Relaxed surfaces of Tb4ZnPt3 (Pm)

Miller indices refer to the conventional cell with roughly a = 7.2 Å, b = 4.5 Å, c = 5.6 Å, beta = 90.3°. A slab's termination, or an adsorbate's site, needn't be the most stable one. Unless it was free, the lattice is the bulk crystal's, which may come from another functional.

A (210) slab (9 Pt, 12 Tb and 3 Zn atoms), relaxed in RPBE with the first 12 atoms held:
24
Lattice="5.6842 0 0 0.02 11.6615 0 0 0 22.1181" pbc="T T F"
Zn 3.533 0.04 6.405
Pt 4.818 6.041 6.697
Tb 4.96 8.948 6.688
Tb 3.678 3.232 6.754
Tb 2.043 6.574 7.337
Tb 0.732 0.813 7.41
Pt 0.922 3.75 7.39
Pt 2.152 9.619 7.497
Zn 3.635 8.233 9.28
Pt 4.753 2.458 9.351
Tb 4.962 5.424 9.414
Tb 3.639 11.36 9.547
Tb 2.012 3.086 10.076
Tb 0.806 8.947 10.15
Pt 0.862 0.289 10.27
Pt 2.151 6.189 10.311
Pt 4.711 10.604 12.143
Tb 4.885 1.883 12.235
Zn 3.674 4.734 12.221
Tb 3.612 7.867 12.365
Tb 0.897 5.473 12.843
Tb 1.961 11.23 12.846
Pt 1.991 2.648 12.868
Pt 0.871 8.392 12.954

A (210) slab (9 Pt, 12 Tb and 3 Zn atoms), relaxed in RPBE with the first 12 atoms held:
24
Lattice="5.6842 0 0 0.02 11.6615 0 0 0 22.1181" pbc="T T F"
Pt 2 2.628 6.724
Pt 0.878 8.378 6.65
Tb 0.905 5.455 6.761
Tb 1.964 11.219 6.774
Tb 3.618 7.852 7.245
Tb 4.892 1.862 7.38
Zn 3.683 4.713 7.388
Pt 4.715 10.588 7.478
Pt 2.171 6.158 9.28
Pt 0.867 0.257 9.369
Tb 0.819 8.939 9.449
Tb 2.001 3.059 9.512
Tb 4.974 5.408 10.149
Tb 3.63 11.333 10.087
Pt 4.761 2.421 10.291
Zn 3.653 8.234 10.292
Pt 2.157 9.604 12.118
Tb 0.739 0.799 12.215
Pt 0.924 3.745 12.221
Tb 2.054 6.565 12.246
Tb 3.68 3.225 12.86
Pt 4.826 6.029 12.874
Tb 4.963 8.929 12.913
Zn 3.54 0.026 13.218

A (210) slab with O added as an adsorbate (1 O, 18 Pt, 24 Tb and 6 Zn atoms), relaxed in RPBE with the first 24 atoms held:
49
Lattice="11.3684 0 0 0.02 11.6615 0 0 0 22.1181" pbc="T T F"
Pt 2 2.628 6.724
Pt 7.684 2.628 6.724
Pt 0.878 8.378 6.65
Pt 6.562 8.378 6.65
Tb 0.905 5.455 6.761
Tb 6.589 5.455 6.761
Tb 1.964 11.219 6.774
Tb 7.648 11.219 6.774
Tb 3.618 7.852 7.245
Tb 9.303 7.852 7.245
Tb 4.892 1.862 7.38
Tb 10.576 1.862 7.38
Zn 3.683 4.713 7.388
Zn 9.367 4.713 7.388
Pt 4.715 10.588 7.478
Pt 10.399 10.588 7.478
Pt 2.171 6.158 9.28
Pt 7.856 6.158 9.28
Pt 0.867 0.257 9.369
Pt 6.552 0.257 9.369
Tb 0.819 8.939 9.449
Tb 6.503 8.939 9.449
Tb 2.001 3.059 9.512
Tb 7.685 3.059 9.512
Tb 10.665 5.42 10.145
Tb 3.61 11.347 10.068
Tb 9.308 11.346 10.068
Tb 4.965 5.402 10.16
Pt 4.765 2.404 10.326
Pt 10.436 2.435 10.283
Zn 9.357 8.217 10.254
Zn 3.669 8.261 10.318
Pt 7.978 9.57 12.046
Pt 2.113 9.593 12.089
Tb 0.732 0.831 12.21
Pt 6.613 3.74 12.236
Pt 0.916 3.784 12.199
Tb 2.068 6.591 12.248
Tb 7.748 6.558 12.235
Tb 6.434 0.71 12.347
Tb 3.631 3.256 12.845
Tb 9.354 3.231 12.858
Pt 4.822 5.989 12.889
Pt 10.518 6.014 12.885
Tb 10.668 8.912 12.907
Tb 4.99 9.054 13.005
Zn 9.283 0.019 13.205
Zn 3.285 0.055 13.398
O 5.215 11.098 13.593

A (210) slab with O added as an adsorbate (1 O, 18 Pt, 24 Tb and 6 Zn atoms), relaxed in RPBE with the first 24 atoms held:
49
Lattice="11.3684 0 0 0.02 11.6615 0 0 0 22.1181" pbc="T T F"
Zn 3.533 0.04 6.405
Zn 9.218 0.04 6.405
Pt 4.818 6.041 6.697
Pt 10.502 6.041 6.697
Tb 4.96 8.948 6.688
Tb 10.645 8.948 6.688
Tb 3.678 3.232 6.754
Tb 9.362 3.232 6.754
Tb 2.043 6.574 7.337
Tb 7.728 6.574 7.337
Tb 0.732 0.813 7.41
Tb 6.416 0.813 7.41
Pt 0.922 3.75 7.39
Pt 6.606 3.75 7.39
Pt 2.152 9.619 7.497
Pt 7.836 9.619 7.497
Zn 3.635 8.233 9.28
Zn 9.32 8.233 9.28
Pt 4.753 2.458 9.351
Pt 10.437 2.458 9.351
Tb 4.962 5.424 9.414
Tb 10.646 5.424 9.414
Tb 3.639 11.36 9.547
Tb 9.323 11.36 9.547
Tb 2.018 3.094 10.077
Tb 7.678 3.094 10.084
Tb 0.806 8.925 10.166
Tb 6.494 8.944 10.155
Pt 0.87 0.286 10.265
Pt 6.548 0.288 10.254
Pt 2.163 6.183 10.335
Pt 7.813 6.204 10.32
Pt 10.422 10.625 12.14
Tb 4.876 1.867 12.223
Tb 10.56 1.899 12.23
Zn 3.602 4.657 12.173
Zn 9.306 4.748 12.205
Pt 4.715 10.592 12.15
Tb 9.311 7.907 12.354
Tb 3.627 7.803 12.494
Tb 0.812 5.472 12.803
Tb 1.969 11.23 12.849
Tb 7.679 11.272 12.835
Pt 1.973 2.61 12.863
Pt 7.671 2.654 12.869
Tb 6.503 5.572 13
Pt 0.839 8.402 12.975
Pt 6.662 8.58 12.976
O 4.503 6.078 13.461

A (210) slab with CO added as an adsorbate (1 C, 1 O, 18 Pt, 24 Tb and 6 Zn atoms), relaxed in RPBE with the first 24 atoms held:
50
Lattice="11.3684 0 0 0.02 11.6615 0 0 0 22.1181" pbc="T T F"
Pt 2 2.628 6.724
Pt 7.684 2.628 6.724
Pt 0.878 8.378 6.65
Pt 6.562 8.378 6.65
Tb 0.905 5.455 6.761
Tb 6.589 5.455 6.761
Tb 1.964 11.219 6.774
Tb 7.648 11.219 6.774
Tb 3.618 7.852 7.245
Tb 9.303 7.852 7.245
Tb 4.892 1.862 7.38
Tb 10.576 1.862 7.38
Zn 3.683 4.713 7.388
Zn 9.367 4.713 7.388
Pt 4.715 10.588 7.478
Pt 10.399 10.588 7.478
Pt 2.171 6.158 9.28
Pt 7.856 6.158 9.28
Pt 0.867 0.257 9.369
Pt 6.552 0.257 9.369
Tb 0.819 8.939 9.449
Tb 6.503 8.939 9.449
Tb 2.001 3.059 9.512
Tb 7.685 3.059 9.512
Tb 4.972 5.432 10.142
Tb 10.672 5.406 10.14
Tb 3.643 11.337 10.112
Tb 9.305 11.346 10.08
Pt 10.451 2.424 10.294
Pt 4.773 2.456 10.251
Zn 9.341 8.226 10.291
Zn 3.656 8.253 10.349
Pt 1.941 9.531 12.038
Pt 7.908 9.644 12.082
Tb 0.716 0.79 12.201
Pt 0.951 3.71 12.246
Pt 6.666 3.856 12.16
Tb 7.734 6.615 12.249
Tb 6.341 0.811 12.284
Tb 2.046 6.557 12.262
Tb 9.384 3.25 12.844
Pt 4.809 6.079 12.834
Tb 3.79 3.225 12.897
Pt 10.517 6.034 12.863
Tb 10.633 8.942 12.971
Tb 4.94 9.302 12.962
Zn 9.207 0.066 13.208
C 4.427 11.493 13.455
O 4.402 1.179 13.62
Zn 2.539 10.642 14.232

A (210) slab with CO added as an adsorbate (1 C, 1 O, 18 Pt, 24 Tb and 6 Zn atoms), relaxed in RPBE with the first 24 atoms held:
50
Lattice="11.3684 0 0 0.02 11.6615 0 0 0 22.1181" pbc="T T F"
Zn 3.533 0.04 6.405
Zn 9.218 0.04 6.405
Pt 4.818 6.041 6.697
Pt 10.502 6.041 6.697
Tb 4.96 8.948 6.688
Tb 10.645 8.948 6.688
Tb 3.678 3.232 6.754
Tb 9.362 3.232 6.754
Tb 2.043 6.574 7.337
Tb 7.728 6.574 7.337
Tb 0.732 0.813 7.41
Tb 6.416 0.813 7.41
Pt 0.922 3.75 7.39
Pt 6.606 3.75 7.39
Pt 2.152 9.619 7.497
Pt 7.836 9.619 7.497
Zn 3.635 8.233 9.28
Zn 9.32 8.233 9.28
Pt 4.753 2.458 9.351
Pt 10.437 2.458 9.351
Tb 4.962 5.424 9.414
Tb 10.646 5.424 9.414
Tb 3.639 11.36 9.547
Tb 9.323 11.36 9.547
Tb 2.002 3.073 10.041
Tb 7.688 3.1 10.087
Tb 0.806 8.922 10.134
Tb 6.491 8.939 10.154
Pt 0.858 0.27 10.251
Pt 6.549 0.288 10.261
Pt 2.145 6.154 10.311
Pt 7.867 6.198 10.331
Zn 3.797 4.546 11.995
Pt 4.72 10.578 12.141
Pt 10.39 10.631 12.142
Tb 4.901 1.828 12.248
Tb 10.574 1.894 12.228
Zn 9.316 4.754 12.292
Tb 9.276 7.886 12.361
Tb 3.612 7.796 12.49
Pt 1.983 2.556 12.805
Tb 1.974 11.209 12.828
Tb 7.682 11.235 12.841
Pt 7.731 2.624 12.862
Pt 0.772 8.46 12.894
Tb 1.07 5.485 12.981
Tb 6.4 5.51 13.038
Pt 6.59 8.507 12.958
C 4.248 5.729 13.724
O 3.01 6.066 14.093

A (210) slab with CO added as an adsorbate (1 C, 1 O, 18 Pt, 24 Tb and 6 Zn atoms), relaxed in RPBE with the first 24 atoms held:
50
Lattice="11.3684 0 0 0.02 11.6615 0 0 0 22.1181" pbc="T T F"
Zn 3.533 0.04 6.405
Zn 9.218 0.04 6.405
Pt 4.818 6.041 6.697
Pt 10.502 6.041 6.697
Tb 4.96 8.948 6.688
Tb 10.645 8.948 6.688
Tb 3.678 3.232 6.754
Tb 9.362 3.232 6.754
Tb 2.043 6.574 7.337
Tb 7.728 6.574 7.337
Tb 0.732 0.813 7.41
Tb 6.416 0.813 7.41
Pt 0.922 3.75 7.39
Pt 6.606 3.75 7.39
Pt 2.152 9.619 7.497
Pt 7.836 9.619 7.497
Zn 3.635 8.233 9.28
Zn 9.32 8.233 9.28
Pt 4.753 2.458 9.351
Pt 10.437 2.458 9.351
Tb 4.962 5.424 9.414
Tb 10.646 5.424 9.414
Tb 3.639 11.36 9.547
Tb 9.323 11.36 9.547
Tb 2.008 3.082 10.06
Tb 7.688 3.08 10.073
Tb 6.487 8.945 10.139
Tb 0.805 8.952 10.139
Pt 0.871 0.297 10.287
Pt 6.553 0.277 10.267
Pt 2.166 6.18 10.307
Pt 7.833 6.184 10.312
Pt 4.715 10.558 12.128
Pt 10.402 10.578 12.138
Tb 10.589 1.869 12.232
Zn 3.639 4.615 12.213
Zn 9.36 4.707 12.21
Tb 4.915 1.836 12.255
Tb 3.617 7.804 12.344
Tb 9.288 7.838 12.358
Tb 0.902 5.395 12.824
Tb 6.562 5.407 12.826
Tb 7.66 11.19 12.844
Pt 7.699 2.621 12.866
Pt 6.548 8.336 12.927
Pt 0.876 8.356 12.919
Tb 1.984 11.17 12.862
Pt 2.034 2.594 13.158
C 1.934 2.036 14.984
O 1.837 1.884 16.144

A (210) slab with CO added as an adsorbate (1 C, 1 O, 18 Pt, 24 Tb and 6 Zn atoms), relaxed in RPBE with the first 24 atoms held:
50
Lattice="11.3684 0 0 0.02 11.6615 0 0 0 22.1181" pbc="T T F"
Pt 2 2.628 6.724
Pt 7.684 2.628 6.724
Pt 0.878 8.378 6.65
Pt 6.562 8.378 6.65
Tb 0.905 5.455 6.761
Tb 6.589 5.455 6.761
Tb 1.964 11.219 6.774
Tb 7.648 11.219 6.774
Tb 3.618 7.852 7.245
Tb 9.303 7.852 7.245
Tb 4.892 1.862 7.38
Tb 10.576 1.862 7.38
Zn 3.683 4.713 7.388
Zn 9.367 4.713 7.388
Pt 4.715 10.588 7.478
Pt 10.399 10.588 7.478
Pt 2.171 6.158 9.28
Pt 7.856 6.158 9.28
Pt 0.867 0.257 9.369
Pt 6.552 0.257 9.369
Tb 0.819 8.939 9.449
Tb 6.503 8.939 9.449
Tb 2.001 3.059 9.512
Tb 7.685 3.059 9.512
Tb 4.985 5.423 10.148
Tb 10.655 5.397 10.146
Tb 9.318 11.352 10.115
Pt 4.797 2.463 10.179
Tb 3.653 11.344 10.171
Pt 10.462 2.405 10.286
Zn 3.631 8.229 10.294
Zn 9.329 8.226 10.272
Pt 1.905 9.324 12.138
Pt 7.865 9.574 12.087
Pt 0.91 3.684 12.217
Pt 6.656 3.768 12.192
Tb 7.733 6.539 12.241
Tb 1.065 0.732 12.279
Tb 6.33 0.812 12.26
Tb 2.065 6.436 12.273
O 4.456 11.197 12.633
C 3.815 0.789 12.651
Tb 3.727 3.081 12.837
Tb 9.4 3.148 12.844
Tb 4.894 9.023 12.849
Pt 10.494 5.917 12.898
Pt 4.858 6.012 12.865
Tb 10.552 8.814 12.96
Zn 9.274 11.637 13.255
Zn 1.656 10.186 14.56

A (210) slab (18 Pt, 24 Tb and 6 Zn atoms), relaxed in RPBE with the first 24 atoms held:
48
Lattice="11.3684 0 0 0.02 11.6615 0 0 0 22.1181" pbc="T T F"
Pt 2 2.628 6.724
Pt 7.684 2.628 6.724
Pt 0.878 8.378 6.65
Pt 6.562 8.378 6.65
Tb 0.905 5.455 6.761
Tb 6.589 5.455 6.761
Tb 1.964 11.219 6.774
Tb 7.648 11.219 6.774
Tb 3.618 7.852 7.245
Tb 9.303 7.852 7.245
Tb 4.892 1.862 7.38
Tb 10.576 1.862 7.38
Zn 3.683 4.713 7.388
Zn 9.367 4.713 7.388
Pt 4.715 10.588 7.478
Pt 10.399 10.588 7.478
Pt 2.171 6.158 9.28
Pt 7.856 6.158 9.28
Pt 0.867 0.257 9.369
Pt 6.552 0.257 9.369
Tb 0.819 8.939 9.449
Tb 6.503 8.939 9.449
Tb 2.001 3.059 9.512
Tb 7.685 3.059 9.512
Tb 3.628 11.336 10.09
Tb 9.314 11.336 10.084
Tb 4.974 5.409 10.151
Tb 10.657 5.407 10.151
Pt 4.763 2.421 10.292
Pt 10.448 2.423 10.292
Zn 3.654 8.237 10.285
Zn 9.339 8.237 10.285
Pt 2.162 9.601 12.118
Pt 7.848 9.6 12.116
Tb 0.739 0.795 12.212
Tb 6.418 0.791 12.218
Pt 0.928 3.738 12.224
Pt 6.612 3.738 12.225
Tb 2.063 6.557 12.241
Tb 7.746 6.56 12.243
Tb 3.68 3.221 12.857
Tb 9.365 3.222 12.859
Pt 4.836 6.021 12.877
Pt 10.52 6.02 12.877
Tb 4.968 8.923 12.908
Tb 10.649 8.919 12.909
Zn 3.547 0.02 13.218
Zn 9.226 0.017 13.225
